Relaxed structures: P42/mnm MgSb2O6(100) on P4mm BaTiO3(100)

2 cells of MgSb2O6(100) on 5 of BaTiO3(100), with [010] along [02-1]; the film is strained by −2.5% and −4.3% in the plane and +3.9% along its normal. The learned potential PET-MAD placed the film on the substrate, for up to three pairs of terminations. DFT then relaxed up to 6 Å on each side of the interface, with the rest of the substrate held and the rest of the film rigid, and the same atoms of each slab alone.

The interface (25 Ba, 16 Mg, 171 O, 32 Sb and 25 Ti atoms), relaxed in r2SCAN+rVV10:
269
Lattice="-7.9523 4.0379 0 -3.9762 -8.0758 0 0 0 53.76" pbc="T T F"
O -5.971 -6.108 7.45
O -9.947 -2.07 7.45
O -5.971 -2.07 7.45
O -1.995 -2.07 7.45
O -5.971 1.968 7.45
Ba -3.967 -8.055 7.495
Ba -7.943 -4.018 7.495
Ba -3.967 -4.018 7.495
Ba -7.943 0.02 7.495
Ba -3.966 0.02 7.495
Ti -5.949 -6.001 9.343
Ti -9.925 -1.964 9.343
Ti -5.949 -1.964 9.343
Ti -1.972 -1.964 9.343
Ti -5.949 2.074 9.343
O -3.985 -6.096 9.36
O -9.943 -4.107 9.353
O -5.966 -4.107 9.353
O -7.961 -2.058 9.36
O -3.985 -2.058 9.36
O -9.943 -0.069 9.353
O -5.966 -0.069 9.353
O -1.99 -0.069 9.353
O -7.961 1.98 9.36
O -3.985 1.98 9.36
Ba -3.973 -8.062 11.4
O -5.966 -6.103 11.39
Ba -7.949 -4.024 11.4
Ba -3.973 -4.024 11.4
O -9.943 -2.065 11.39
O -5.966 -2.065 11.39
O -1.99 -2.065 11.39
Ba -7.949 0.014 11.4
Ba -3.973 0.014 11.4
O -5.966 1.973 11.39
O -3.976 -6.101 13.36
Ti -5.964 -5.989 13.36
O -9.94 -4.123 13.36
O -5.964 -4.123 13.36
O -7.952 -2.064 13.36
O -3.976 -2.063 13.36
Ti -9.94 -1.951 13.36
Ti -5.964 -1.951 13.36
Ti -1.988 -1.951 13.36
O -9.94 -0.085 13.36
O -5.964 -0.085 13.36
O -1.988 -0.085 13.36
O -7.952 1.974 13.36
O -3.976 1.974 13.36
Ti -5.964 2.087 13.36
Ba -3.976 -8.063 15.348
O -5.964 -6.101 15.348
Ba -7.952 -4.025 15.348
Ba -3.976 -4.025 15.348
O -9.94 -2.064 15.348
O -5.964 -2.063 15.348
O -1.988 -2.063 15.348
Ba -7.952 0.013 15.348
Ba -3.976 0.013 15.348
O -5.964 1.974 15.348
O -3.976 -6.101 17.337
Ti -5.964 -5.989 17.337
O -9.94 -4.123 17.337
O -5.964 -4.123 17.337
O -7.952 -2.064 17.337
O -3.976 -2.063 17.337
Ti -9.94 -1.951 17.337
Ti -5.964 -1.951 17.337
Ti -1.988 -1.951 17.337
O -9.94 -0.085 17.337
O -5.964 -0.085 17.337
O -1.988 -0.085 17.337
O -7.952 1.974 17.337
O -3.976 1.974 17.337
Ti -5.964 2.087 17.337
Ba -3.976 -8.063 19.325
O -5.964 -6.101 19.325
Ba -7.952 -4.025 19.325
Ba -3.976 -4.025 19.325
O -9.94 -2.064 19.325
O -5.964 -2.063 19.325
O -1.988 -2.063 19.325
Ba -7.952 0.013 19.325
Ba -3.976 0.013 19.325
O -5.964 1.974 19.325
O -3.957 -6.079 21.287
Ti -6.006 -5.98 21.294
O -9.944 -4.151 21.3
O -5.971 -4.116 21.324
O -7.901 -2.069 21.302
O -3.939 -2.067 21.327
Ti -6.029 -1.964 21.292
Ti -2.011 -1.937 21.299
O -9.934 -0.05 21.335
O -5.947 -0.112 21.308
O -1.96 -0.086 21.299
O -7.949 1.964 21.337
O -3.935 1.957 21.311
Ti -6.01 2.082 21.319
Ti -10.017 -1.921 21.366
O -9.93 -2.082 23.24
O -5.886 -6.119 23.261
Ba -8.043 -4.056 23.261
Ba -4.008 -3.968 23.34
Ba -11.874 -3.946 23.343
Ba -3.963 -0.097 23.265
Ba -7.987 -0.026 23.253
O -5.916 1.947 23.257
O -6.007 -2.057 23.417
O -2.038 -1.893 23.43
O -1.928 -3.91 25.02
O -3.946 1.869 24.955
O -7.757 2.024 25.027
O -6.067 -4.071 25.113
Ti -6.11 -6.021 25.173
Ti -5.892 1.567 25.233
O -3.898 -5.81 25.264
O -6.067 -0.239 25.344
O -8.184 -2.226 25.406
Ti -6.399 -2.229 25.369
Ti -1.655 -1.794 25.362
O -1.807 0.071 25.372
Ti -10.11 -1.496 25.605
O -3.166 -2.105 26.461
O -5.709 2.515 26.758
O -6.471 -5.653 27.114
O -5.74 -2.463 27.242
O -10.833 -3.156 27.317
O -9.533 -0.693 27.382
O -4.357 0.22 27.442
O -8.536 2.141 27.424
Sb -4.173 -1.637 28.06
Sb -6.871 3.185 28.119
Mg -5.54 -4.284 28.217
Sb -8.322 0.431 28.355
Sb -2.904 1.071 28.38
Mg -9.471 -2.343 28.478
O -3.925 -3.389 29.031
O -2.6 -0.742 29.021
O -6.725 1.325 29.02
O -7.865 -1.333 29.118
O -5.311 -6.133 29.205
O -9.264 -4.173 29.158
O -6.661 -3.737 29.812
O -5.255 -1.101 29.751
O -3.98 1.687 29.849
O -7.931 3.691 29.771
O -10.623 -1.685 29.921
O -9.338 0.932 29.892
Mg -5.555 0.736 30.633
Sb -4.191 -6.706 30.694
Sb -8.191 -4.638 30.715
Sb -2.945 -3.939 30.707
Sb -6.769 -1.936 30.652
Mg -1.545 -1.272 30.683
O -4.422 -4.909 31.533
O -8.329 -2.841 31.506
O -3.111 -2.201 31.567
O -7.061 -0.213 31.566
O -1.736 0.515 31.584
O -5.721 2.539 31.585
O -7.073 -5.243 32.225
O -11.035 -3.233 32.219
O -5.709 -2.511 32.214
O -9.725 -0.458 32.233
O -4.39 0.148 32.253
O -8.362 2.168 32.258
Mg -5.533 -4.308 33.105
Mg -9.509 -2.289 33.105
Sb -4.214 -1.632 33.107
Sb -8.19 0.387 33.107
Sb -2.877 1.092 33.102
Sb -6.854 3.111 33.102
O -5.36 -6.105 34.006
O -9.336 -4.086 34.006
O -4.013 -3.359 34.011
O -7.989 -1.34 34.011
O -2.716 -0.68 33.967
O -6.692 1.339 33.967
O -5.359 -1.057 34.62
O -9.335 0.962 34.62
O -4.013 1.689 34.615
O -7.989 3.708 34.615
O -6.692 -3.709 34.658
O -10.668 -1.69 34.658
Sb -4.214 -6.68 35.519
Sb -8.19 -4.661 35.519
Sb -2.877 -3.956 35.523
Sb -6.853 -1.937 35.523
Mg -1.557 -1.28 35.521
Mg -5.533 0.739 35.521
O -4.374 -4.908 36.383
O -8.351 -2.889 36.383
O -3.075 -2.23 36.429
O -7.051 -0.211 36.429
O -1.731 0.517 36.421
O -5.707 2.536 36.421
O -7.052 -5.258 37.029
O -11.028 -3.239 37.029
O -5.705 -2.513 37.035
O -9.681 -0.494 37.035
O -4.375 0.14 37.074
O -8.351 2.159 37.074
Mg -5.533 -4.308 37.937
Mg -9.509 -2.289 37.937
Sb -4.214 -1.632 37.939
Sb -8.19 0.387 37.939
Sb -2.877 1.092 37.934
Sb -6.854 3.111 37.934
O -5.36 -6.105 38.838
O -9.336 -4.086 38.838
O -4.013 -3.359 38.843
O -7.989 -1.34 38.843
O -2.716 -0.68 38.799
O -6.692 1.339 38.799
O -4.013 1.689 39.447
O -7.989 3.708 39.447
O -6.692 -3.709 39.49
O -10.668 -1.69 39.49
O -5.359 -1.057 39.452
O -9.335 0.962 39.452
Sb -4.214 -6.68 40.351
Sb -8.19 -4.661 40.351
Sb -2.877 -3.956 40.355
Sb -6.853 -1.937 40.355
Mg -1.557 -1.28 40.353
Mg -5.533 0.739 40.353
O -4.392 -4.899 41.193
O -8.368 -2.88 41.193
O -3.096 -2.218 41.24
O -7.072 -0.199 41.24
O -1.753 0.526 41.234
O -5.729 2.545 41.234
O -7.082 -5.252 41.895
O -11.058 -3.233 41.895
O -5.727 -2.494 41.9
O -9.703 -0.475 41.9
O -4.384 0.143 41.942
O -8.36 2.162 41.942
Mg -5.556 -4.296 42.757
Mg -9.533 -2.277 42.757
Sb -4.194 -1.636 42.783
Sb -8.171 0.383 42.783
Sb -2.866 1.081 42.779
Sb -6.842 3.1 42.779
O -5.283 -6.109 43.594
O -9.259 -4.091 43.594
O -3.963 -3.417 43.6
O -7.939 -1.398 43.6
O -2.645 -0.714 43.625
O -6.621 1.305 43.625
O -5.248 -1.143 44.373
O -9.224 0.876 44.373
O -3.882 1.65 44.368
O -7.858 3.669 44.368
O -6.586 -3.763 44.5
O -10.562 -1.744 44.5
Sb -4.294 -6.652 45.185
Sb -8.27 -4.633 45.185
Sb -2.945 -3.91 45.189
Sb -6.922 -1.891 45.189
Mg -1.56 -1.278 45.308
Mg -5.537 0.741 45.308
O -4.316 -4.938 46.154
O -8.293 -2.919 46.154
O -2.828 -2.429 46.295
O -6.804 -0.41 46.295
O -1.423 0.432 46.291
O -5.4 2.451 46.291

The strained slab of P42/mnm MgSb2O6(100) alone (16 Mg, 96 O and 32 Sb atoms), relaxed in r2SCAN+rVV10:
144
Lattice="-7.9523 4.0379 0 -3.9762 -8.0758 0 0 0 33.6" pbc="T T F"
O -6.828 -5.444 7.245
O -10.805 -3.425 7.245
O -5.411 -2.571 7.244
O -9.387 -0.552 7.244
O -4.356 0.139 7.411
O -8.333 2.158 7.411
Mg -5.55 -4.289 8.222
Mg -9.527 -2.27 8.222
Sb -2.969 1.155 8.349
Sb -6.946 3.174 8.349
Sb -4.312 -1.582 8.352
Sb -8.289 0.437 8.352
O -2.629 -0.715 9.031
O -6.605 1.304 9.031
O -5.274 -6.178 9.169
O -9.251 -4.159 9.169
O -3.897 -3.37 9.173
O -7.873 -1.351 9.173
O -6.645 -3.721 9.908
O -10.621 -1.702 9.908
O -5.302 -1.05 9.94
O -9.279 0.969 9.939
O -3.978 1.655 9.935
O -7.954 3.674 9.935
Sb -4.214 -6.663 10.75
Sb -8.19 -4.644 10.75
Sb -2.884 -3.949 10.754
Sb -6.861 -1.93 10.754
Mg -1.598 -1.25 10.769
Mg -5.574 0.769 10.769
O -4.403 -4.884 11.587
O -8.379 -2.865 11.587
O -3.12 -2.207 11.643
O -7.097 -0.189 11.643
O -1.767 0.554 11.638
O -5.743 2.573 11.638
O -7.091 -5.229 12.29
O -11.067 -3.21 12.29
O -5.746 -2.482 12.295
O -9.722 -0.463 12.295
O -4.411 0.167 12.338
O -8.387 2.187 12.338
Mg -5.55 -4.29 13.175
Mg -9.527 -2.271 13.175
Sb -4.231 -1.614 13.177
Sb -8.207 0.405 13.177
Sb -2.895 1.11 13.172
Sb -6.871 3.129 13.172
O -2.733 -0.662 14.037
O -6.709 1.357 14.037
O -5.378 -6.087 14.076
O -9.354 -4.068 14.076
O -4.03 -3.341 14.081
O -8.007 -1.322 14.081
O -6.709 -3.691 14.728
O -10.685 -1.672 14.728
O -5.376 -1.039 14.69
O -9.353 0.98 14.69
O -4.031 1.707 14.685
O -8.007 3.726 14.685
Sb -4.231 -6.662 15.589
Sb -8.207 -4.643 15.589
Sb -2.894 -3.938 15.593
Sb -6.87 -1.919 15.593
Mg -1.575 -1.262 15.591
Mg -5.551 0.757 15.591
O -4.392 -4.889 16.453
O -8.368 -2.871 16.453
O -3.093 -2.212 16.499
O -7.069 -0.193 16.499
O -1.749 0.535 16.491
O -5.725 2.554 16.491
O -7.07 -5.24 17.099
O -11.046 -3.221 17.099
O -5.723 -2.495 17.105
O -9.699 -0.476 17.105
O -4.393 0.158 17.144
O -8.369 2.177 17.144
Mg -5.55 -4.29 18.007
Mg -9.527 -2.271 18.007
Sb -4.231 -1.614 18.009
Sb -8.207 0.405 18.009
Sb -2.895 1.11 18.004
Sb -6.871 3.129 18.004
O -5.378 -6.087 18.908
O -9.354 -4.068 18.908
O -4.03 -3.341 18.913
O -8.007 -1.322 18.913
O -2.733 -0.662 18.869
O -6.709 1.357 18.869
O -5.376 -1.039 19.522
O -9.353 0.98 19.522
O -4.031 1.707 19.517
O -8.007 3.726 19.517
O -6.709 -3.691 19.56
O -10.685 -1.672 19.56
Sb -4.231 -6.662 20.421
Sb -8.207 -4.643 20.421
Sb -2.894 -3.938 20.425
Sb -6.87 -1.919 20.425
Mg -1.575 -1.262 20.423
Mg -5.551 0.757 20.423
O -4.41 -4.881 21.263
O -8.386 -2.862 21.263
O -3.114 -2.2 21.31
O -7.09 -0.181 21.31
O -1.771 0.544 21.304
O -5.747 2.563 21.304
O -7.1 -5.234 21.965
O -11.076 -3.215 21.965
O -5.745 -2.476 21.97
O -9.721 -0.457 21.97
O -4.402 0.161 22.012
O -8.378 2.18 22.012
Mg -5.574 -4.278 22.827
Mg -9.55 -2.259 22.827
Sb -2.884 1.099 22.849
Sb -6.86 3.118 22.849
Sb -4.212 -1.618 22.853
Sb -8.188 0.401 22.853
O -5.3 -6.091 23.664
O -9.277 -4.072 23.664
O -3.98 -3.399 23.67
O -7.957 -1.38 23.67
O -2.662 -0.696 23.695
O -6.638 1.323 23.695
O -5.266 -1.125 24.443
O -9.242 0.894 24.443
O -3.9 1.668 24.438
O -7.876 3.687 24.438
O -6.604 -3.744 24.57
O -10.58 -1.726 24.57
Sb -4.312 -6.633 25.255
Sb -8.288 -4.614 25.255
Sb -2.963 -3.892 25.258
Sb -6.939 -1.873 25.258
Mg -1.578 -1.26 25.378
Mg -5.554 0.759 25.378
O -4.334 -4.92 26.224
O -8.31 -2.901 26.224
O -2.845 -2.411 26.365
O -6.821 -0.392 26.365
O -1.441 0.45 26.361
O -5.417 2.469 26.361

The interface (25 Ba, 16 Mg, 171 O, 32 Sb and 25 Ti atoms), relaxed in r2SCAN+rVV10:
269
Lattice="-7.9523 4.0379 0 -3.9762 -8.0758 0 0 0 53.76" pbc="T T F"
O -3.88 -6.147 6.986
O -9.894 -4.188 7.008
O -5.917 -4.189 7.008
O -7.856 -2.109 6.986
O -3.88 -2.109 6.986
O -9.893 -0.151 7.008
O -5.917 -0.151 7.008
O -1.941 -0.151 7.008
O -7.856 1.929 6.986
O -3.88 1.929 6.986
Ti -6.04 -5.98 7.118
Ti -10.016 -1.942 7.118
Ti -6.04 -1.942 7.118
Ti -2.064 -1.942 7.118
Ti -6.04 2.096 7.118
Ba -7.971 -4.029 8.919
Ba -3.995 -4.029 8.919
Ba -7.971 0.009 8.919
Ba -3.995 0.009 8.919
Ba -0.019 0.009 8.919
O -5.942 -6.109 8.999
O -9.918 -2.072 8.999
O -5.942 -2.072 8.999
O -1.966 -2.072 8.999
O -5.942 1.966 8.999
O -3.928 -6.114 10.986
Ti -6.033 -5.975 11.004
O -9.921 -4.141 10.989
O -5.945 -4.141 10.989
O -7.904 -2.076 10.986
O -3.928 -2.076 10.986
Ti -10.009 -1.937 11.004
Ti -6.033 -1.937 11.004
Ti -2.057 -1.937 11.004
O -9.921 -0.103 10.989
O -5.945 -0.103 10.989
O -1.969 -0.103 10.989
O -7.904 1.962 10.986
O -3.928 1.962 10.986
Ti -6.033 2.101 11.004
Ba -3.976 -8.063 12.972
O -5.964 -6.101 12.972
Ba -7.952 -4.025 12.972
Ba -3.976 -4.025 12.972
O -9.94 -2.064 12.972
O -5.964 -2.063 12.972
O -1.988 -2.063 12.972
Ba -7.952 0.013 12.972
Ba -3.976 0.013 12.972
O -5.964 1.974 12.972
O -3.976 -6.101 14.96
Ti -5.964 -5.989 14.96
O -9.94 -4.123 14.96
O -5.964 -4.123 14.96
O -7.952 -2.064 14.96
O -3.976 -2.063 14.96
Ti -9.94 -1.951 14.96
Ti -5.964 -1.951 14.96
Ti -1.988 -1.951 14.96
O -9.94 -0.085 14.96
O -5.964 -0.085 14.96
O -1.988 -0.085 14.96
O -7.952 1.974 14.96
O -3.976 1.974 14.96
Ti -5.964 2.087 14.96
Ba -3.976 -8.063 16.948
O -5.964 -6.101 16.948
Ba -7.952 -4.025 16.948
Ba -3.976 -4.025 16.948
O -9.94 -2.064 16.948
O -5.964 -2.063 16.948
O -1.988 -2.063 16.948
Ba -7.952 0.013 16.948
Ba -3.976 0.013 16.948
O -5.964 1.974 16.948
O -3.976 -6.101 18.936
Ti -5.964 -5.989 18.936
O -9.94 -4.123 18.936
O -5.964 -4.123 18.936
O -7.952 -2.064 18.936
O -3.976 -2.063 18.936
Ti -9.94 -1.951 18.936
Ti -5.964 -1.951 18.936
Ti -1.988 -1.951 18.936
O -9.94 -0.085 18.936
O -5.964 -0.085 18.936
O -1.988 -0.085 18.936
O -7.952 1.974 18.936
O -3.976 1.974 18.936
Ti -5.964 2.087 18.936
Ba -3.975 -8.07 20.929
O -5.966 -6.105 20.874
Ba -7.958 -4.027 20.925
Ba -3.976 -4.025 20.921
O -9.941 -2.066 20.883
O -5.965 -2.061 20.88
O -1.983 -2.063 20.885
Ba -7.949 0.005 20.925
Ba -3.974 0.001 20.924
O -5.968 1.972 20.874
O -3.985 -6.098 22.916
O -5.976 -4.088 22.92
O -7.958 -2.057 22.945
O -3.969 -2.05 22.935
O -9.937 -0.065 22.931
O -5.965 -0.071 22.93
O -7.947 1.976 22.93
O -3.979 1.971 22.902
Ti -5.981 -5.986 22.975
O -9.937 -4.109 22.957
Ti -9.946 -1.961 22.985
Ti -5.965 -1.962 22.991
Ti -1.966 -1.977 22.996
O -1.983 -0.075 22.961
Ti -5.958 2.06 22.997
O -6.003 -6.06 24.808
Ba -4.001 -4.021 24.846
O -9.979 -2.057 24.836
O -5.949 -2.041 24.848
O -5.938 1.93 24.829
Ba -3.976 -8.03 24.894
Ba -7.995 -3.995 24.918
O -1.956 -2.081 24.857
Ba -7.94 -0.013 24.919
Ba -3.929 -0.009 24.884
O -5.284 -7.019 27.469
O -8 -2.011 27.547
O -9.432 -4.744 27.575
O -4.079 -4.046 27.591
O -6.967 0.705 27.692
O -3.039 -1.278 27.786
Mg -4.175 -5.761 28.611
Sb -5.562 1.771 28.628
Mg -8.175 -3.669 28.674
Sb -2.948 -3.036 28.693
Sb -6.893 -1.016 28.685
Sb -1.579 -0.312 28.712
O -1.247 -2.171 29.357
O -5.255 -0.113 29.372
O -7.867 -5.567 29.495
O -2.547 -4.824 29.516
O -6.513 -2.801 29.526
O -3.924 -7.589 29.56
O -5.28 -5.158 30.249
O -7.927 -0.476 30.248
O -2.624 0.235 30.249
O -6.586 2.265 30.222
O -9.26 -3.129 30.277
O -3.944 -2.49 30.267
Sb -6.829 -6.074 31.096
Sb -10.8 -4.061 31.114
Sb -5.491 -3.368 31.11
Sb -9.474 -1.338 31.111
Mg -4.212 -0.663 31.103
Mg -8.154 1.342 31.099
O -7.011 -4.299 31.94
O -10.984 -2.28 31.951
O -5.728 -1.623 31.986
O -9.7 0.408 31.98
O -4.38 1.14 31.975
O -8.35 3.141 31.984
O -5.718 -6.67 32.626
O -9.692 -4.65 32.636
O -4.37 -3.922 32.639
O -8.348 -1.896 32.64
O -3.039 -1.269 32.678
O -7.009 0.748 32.675
Mg -4.179 -5.727 33.526
Mg -8.155 -3.708 33.526
Sb -2.86 -3.05 33.527
Sb -6.836 -1.031 33.527
Sb -1.524 -0.326 33.523
Sb -5.5 1.693 33.523
O -4.007 -7.523 34.426
O -7.983 -5.504 34.426
O -2.659 -4.777 34.432
O -6.635 -2.758 34.432
O -1.362 -2.099 34.388
O -5.338 -0.08 34.388
O -4.005 -2.475 35.041
O -7.981 -0.456 35.041
O -2.66 0.27 35.035
O -6.636 2.289 35.035
O -5.338 -5.127 35.079
O -9.314 -3.108 35.079
Sb -6.836 -6.079 35.939
Sb -10.812 -4.06 35.939
Sb -5.499 -3.355 35.944
Sb -9.475 -1.336 35.944
Mg -4.18 -0.679 35.942
Mg -8.156 1.34 35.942
O -6.997 -4.307 36.804
O -10.973 -2.288 36.804
O -5.697 -1.629 36.85
O -9.674 0.39 36.85
O -4.353 1.118 36.842
O -8.33 3.136 36.842
O -5.698 -6.676 37.449
O -9.674 -4.657 37.449
O -4.351 -3.932 37.455
O -8.328 -1.913 37.455
O -3.021 -1.278 37.494
O -6.997 0.741 37.494
Mg -4.179 -5.727 38.358
Mg -8.155 -3.708 38.358
Sb -2.86 -3.05 38.359
Sb -6.836 -1.031 38.359
Sb -1.524 -0.326 38.355
Sb -5.5 1.693 38.355
O -1.362 -2.099 39.22
O -5.338 -0.08 39.22
O -4.007 -7.523 39.258
O -7.983 -5.504 39.258
O -2.659 -4.777 39.264
O -6.635 -2.758 39.264
O -5.338 -5.127 39.911
O -9.314 -3.108 39.911
O -4.005 -2.475 39.873
O -7.981 -0.456 39.873
O -2.66 0.27 39.867
O -6.636 2.289 39.867
Sb -6.836 -6.079 40.771
Sb -10.812 -4.06 40.771
Sb -5.499 -3.355 40.776
Sb -9.475 -1.336 40.776
Mg -4.18 -0.679 40.774
Mg -8.156 1.34 40.774
O -7.014 -4.298 41.614
O -10.991 -2.279 41.614
O -5.719 -1.617 41.661
O -9.695 0.402 41.661
O -4.375 1.127 41.655
O -8.352 3.146 41.655
O -5.728 -6.67 42.316
O -9.704 -4.651 42.316
O -4.373 -3.913 42.321
O -8.35 -1.894 42.321
O -3.03 -1.275 42.363
O -7.007 0.744 42.363
Mg -4.203 -5.715 43.177
Mg -8.179 -3.696 43.177
Sb -2.841 -3.054 43.204
Sb -6.817 -1.035 43.204
Sb -1.512 -0.338 43.199
Sb -5.488 1.681 43.199
O -3.929 -7.528 44.015
O -7.905 -5.509 44.015
O -2.609 -4.835 44.02
O -6.585 -2.816 44.02
O -1.291 -2.132 44.045
O -5.267 -0.113 44.045
O -3.894 -2.561 44.793
O -7.871 -0.542 44.793
O -2.528 0.232 44.789
O -6.504 2.251 44.789
O -5.233 -5.181 44.92
O -9.209 -3.162 44.92
Sb -6.917 -6.051 45.605
Sb -10.893 -4.032 45.605
Sb -5.568 -3.309 45.609
Sb -9.544 -1.29 45.609
Mg -4.183 -0.678 45.728
Mg -8.159 1.341 45.728
O -6.939 -4.337 46.575
O -10.915 -2.318 46.575
O -5.45 -1.829 46.716
O -9.426 0.19 46.716
O -4.046 1.032 46.711
O -8.022 3.051 46.711
